Relaxed surfaces of Fe2AlW8 (Cmmm)

Miller indices refer to the conventional cell with roughly a = 4.4 Å, b = 47.8 Å, c = 3.2 Å. A slab's termination, or an adsorbate's site, needn't be the most stable one. Unless it was free, the lattice is the bulk crystal's, which may come from another functional.

A (010) slab with Al2 beyond the crystal's formula (Al6Fe8W32), relaxed in r2SCAN:
46
Lattice="3.1742 0 0 0 4.3941 0 0 0 62.5325" pbc="T T F"
Al 0 0 7.103
Fe 1.587 2.197 7.431
Al 1.587 0 9.308
Fe 0 2.197 9.277
W 1.587 2.197 11.388
W 0 0 11.462
W 1.587 0 13.668
W 0 2.197 13.678
W 0 0 15.933
W 1.587 2.197 15.926
W 1.587 0 18.187
W 0 2.197 18.189
W 0 0 20.449
W 1.587 2.197 20.451
W 1.587 0 22.711
W 0 2.197 22.703
W 0 0 24.958
W 1.587 2.197 24.972
W 1.587 0 27.248
W 0 2.197 27.179
Fe 0 0 29.328
Al 1.587 2.197 29.354
Fe 1.587 0 31.266
Fe 0 2.197 31.266
Fe 0 0 33.205
Al 1.587 2.197 33.178
W 1.587 0 35.285
W 0 2.197 35.354
W 0 0 37.575
W 1.587 2.197 37.561
W 1.587 0 39.821
W 0 2.197 39.829
W 0 0 42.083
W 1.587 2.197 42.082
W 1.587 0 44.346
W 0 2.197 44.344
W 0 0 46.6
W 1.587 2.197 46.606
W 1.587 0 48.864
W 0 2.197 48.854
W 0 0 51.071
W 1.587 2.197 51.144
Al 1.587 0 53.225
Fe 0 2.197 53.256
Fe 1.587 2.197 55.101
Al 0 0 55.43

A (010) slab with Al7W8 beyond the crystal's formula (Al14Fe14W64, net moment 6.8 μB), relaxed in r2SCAN:
92
Lattice="3.1742 0 0 0 8.7881 0 0 0 62.5325" pbc="T T F"
Al 0 4.621 7.103
Al 0 8.561 7.103
Al 1.587 2.197 7.293
Fe 1.587 6.591 7.456
Fe 0 2.197 9.257
Al 1.587 4.395 9.325
Fe 0 6.591 9.285
Al 1.587 8.787 9.325
W 1.587 2.197 11.359
W 1.587 6.591 11.393
W 0 0.002 11.471
W 0 4.392 11.471
W 1.587 0.003 13.667
W 0 2.197 13.679
W 1.587 4.391 13.667
W 0 6.591 13.683
W 0 0 15.936
W 1.587 2.197 15.925
W 0 4.394 15.936
W 1.587 6.591 15.927
W 1.587 0 18.187
W 0 2.197 18.191
W 1.587 4.394 18.187
W 0 6.591 18.191
W 0 0 20.452
W 1.587 2.197 20.452
W 0 4.394 20.452
W 1.587 6.591 20.452
W 1.587 0 22.713
W 0 2.197 22.706
W 1.587 4.394 22.713
W 0 6.591 22.706
W 0 0 24.959
W 1.587 2.197 24.974
W 0 4.394 24.959
W 1.587 6.591 24.973
W 1.587 0 27.249
W 0 2.197 27.18
W 1.587 4.394 27.249
W 0 6.591 27.18
Fe 0 0 29.328
Fe 0 4.394 29.328
Al 1.587 2.197 29.356
Al 1.587 6.591 29.355
Fe 1.587 0 31.266
Fe 0 2.197 31.266
Fe 1.587 4.394 31.266
Fe 0 6.591 31.266
Fe 0 0 33.204
Al 1.587 2.197 33.177
Fe 0 4.394 33.204
Al 1.587 6.591 33.177
W 1.587 0 35.283
W 1.587 4.394 35.283
W 0 2.197 35.353
W 0 6.591 35.353
W 0 0 37.573
W 1.587 2.197 37.559
W 0 4.394 37.573
W 1.587 6.591 37.559
W 1.587 0 39.82
W 0 2.197 39.827
W 1.587 4.394 39.82
W 0 6.591 39.827
W 0 0 42.08
W 1.587 2.197 42.081
W 0 4.394 42.08
W 1.587 6.591 42.081
W 1.587 0 44.345
W 0 2.197 44.342
W 1.587 4.394 44.345
W 0 6.591 44.341
W 0 0 46.596
W 1.587 2.197 46.607
W 0 4.394 46.596
W 1.587 6.591 46.606
W 0 6.591 48.849
W 1.587 0.003 48.865
W 0 2.197 48.853
W 1.587 4.391 48.865
W 0 0.002 51.061
W 0 4.392 51.061
W 1.587 6.591 51.14
W 1.587 2.197 51.174
Al 1.587 4.395 53.207
Fe 0 6.591 53.248
Al 1.587 8.787 53.207
Fe 0 2.197 53.275
Fe 1.587 6.591 55.077
Al 1.587 2.197 55.24
Al 0 4.621 55.43
Al 0 8.561 55.43

A (010) slab with Al6Fe6 beyond the crystal's formula (Al14Fe22W64, net moment 15 μB), relaxed in r2SCAN:
100
Lattice="3.1742 0 0 0 8.7881 0 0 0 66.4118" pbc="T T F"
Al 1.587 0.171 7.365
Al 1.587 4.223 7.365
Al 0 6.591 7.353
Fe 0 2.197 7.493
Fe 1.587 2.197 9.333
Fe 0 4.437 9.293
Fe 1.587 6.591 9.322
Fe 0 8.745 9.293
Al 1.587 0.006 11.21
Al 1.587 4.388 11.21
Fe 0 6.591 11.218
Fe 0 2.197 11.267
W 1.587 2.197 13.327
W 1.587 6.591 13.326
W 0 4.395 13.391
W 0 8.787 13.391
W 1.587 0 15.6
W 0 2.197 15.617
W 1.587 4.394 15.6
W 0 6.591 15.615
W 0 -0.001 17.87
W 1.587 2.197 17.861
W 0 4.395 17.87
W 1.587 6.591 17.861
W 1.587 0 20.122
W 0 2.197 20.125
W 1.587 4.394 20.122
W 0 6.591 20.125
W 0 0 22.386
W 1.587 2.197 22.388
W 0 4.394 22.386
W 1.587 6.591 22.388
W 1.587 0 24.649
W 0 2.197 24.641
W 1.587 4.394 24.649
W 0 6.591 24.641
W 0 0 26.895
W 1.587 2.197 26.911
W 0 4.394 26.895
W 1.587 6.591 26.91
W 0 2.197 29.117
W 0 6.591 29.117
W 1.587 0 29.187
W 1.587 4.394 29.187
Fe 0 0 31.267
Al 1.587 2.197 31.293
Fe 0 4.394 31.267
Al 1.587 6.591 31.293
Fe 1.587 0 33.206
Fe 0 2.197 33.206
Fe 1.587 4.394 33.206
Fe 0 6.591 33.206
Fe 0 0 35.145
Al 1.587 2.197 35.119
Fe 0 4.394 35.145
Al 1.587 6.591 35.119
W 1.587 0 37.225
W 1.587 4.394 37.225
W 0 2.197 37.295
W 0 6.591 37.295
W 0 0 39.516
W 1.587 2.197 39.501
W 0 4.394 39.516
W 1.587 6.591 39.501
W 1.587 0 41.763
W 0 2.197 41.771
W 1.587 4.394 41.763
W 0 6.591 41.771
W 0 0 44.025
W 1.587 2.197 44.024
W 0 4.394 44.025
W 1.587 6.591 44.024
W 1.587 0 46.29
W 0 2.197 46.287
W 1.587 4.394 46.29
W 0 6.591 46.287
W 0 -0.001 48.542
W 0 4.395 48.542
W 1.587 2.197 48.551
W 1.587 6.591 48.551
W 1.587 0 50.812
W 0 2.197 50.794
W 1.587 4.394 50.812
W 0 6.591 50.797
W 0 4.395 53.021
W 0 8.787 53.021
W 1.587 2.197 53.085
W 1.587 6.591 53.085
Fe 0 2.197 55.145
Al 1.587 0.006 55.202
Al 1.587 4.388 55.202
Fe 0 6.591 55.194
Fe 1.587 2.197 57.078
Fe 0 4.437 57.119
Fe 1.587 6.591 57.089
Fe 0 8.745 57.119
Fe 0 2.197 58.918
Al 1.587 0.171 59.046
Al 1.587 4.223 59.046
Al 0 6.591 59.059

A (010) slab with AlW8 beyond the crystal's formula (Al6Fe10W48), relaxed in r2SCAN:
64
Lattice="3.1742 0 0 0 4.3941 0 0 0 82.6061" pbc="T T F"
Al 1.587 2.197 7.383
Fe 0 0 7.475
W 1.587 0 9.454
W 0 2.197 9.572
W 0 0 11.782
W 1.587 2.197 11.754
W 1.587 0 14.019
W 0 2.197 14.032
W 0 0 16.285
W 1.587 2.197 16.282
W 1.587 0 18.546
W 0 2.197 18.545
W 0 0 20.799
W 1.587 2.197 20.806
W 1.587 0 23.068
W 0 2.197 23.053
W 0 0 25.273
W 1.587 2.197 25.344
Al 1.587 0 27.449
Fe 0 2.197 27.422
Fe 0 0 29.36
Fe 1.587 2.197 29.359
Al 1.587 0 31.27
Fe 0 2.197 31.296
W 0 0 33.445
W 1.587 2.197 33.375
W 1.587 0 35.651
W 0 2.197 35.665
W 0 0 37.919
W 1.587 2.197 37.911
W 1.587 0 40.171
W 0 2.197 40.173
W 0 0 42.433
W 1.587 2.197 42.435
W 1.587 0 44.695
W 0 2.197 44.687
W 0 0 46.941
W 1.587 2.197 46.956
W 1.587 0 49.232
W 0 2.197 49.162
Fe 0 0 51.31
Al 1.587 2.197 51.336
Fe 1.587 0 53.247
Fe 0 2.197 53.247
Fe 0 0 55.184
Al 1.587 2.197 55.158
W 1.587 0 57.263
W 0 2.197 57.333
W 1.587 2.197 59.539
W 0 0 59.554
W 1.587 0 61.8
W 0 2.197 61.807
W 0 0 64.061
W 1.587 2.197 64.06
W 1.587 0 66.324
W 0 2.197 66.322
W 0 0 68.574
W 1.587 2.197 68.587
W 0 2.197 70.824
W 1.587 0 70.853
W 0 0 73.034
W 1.587 2.197 73.152
Fe 0 2.197 75.131
Al 1.587 0 75.224
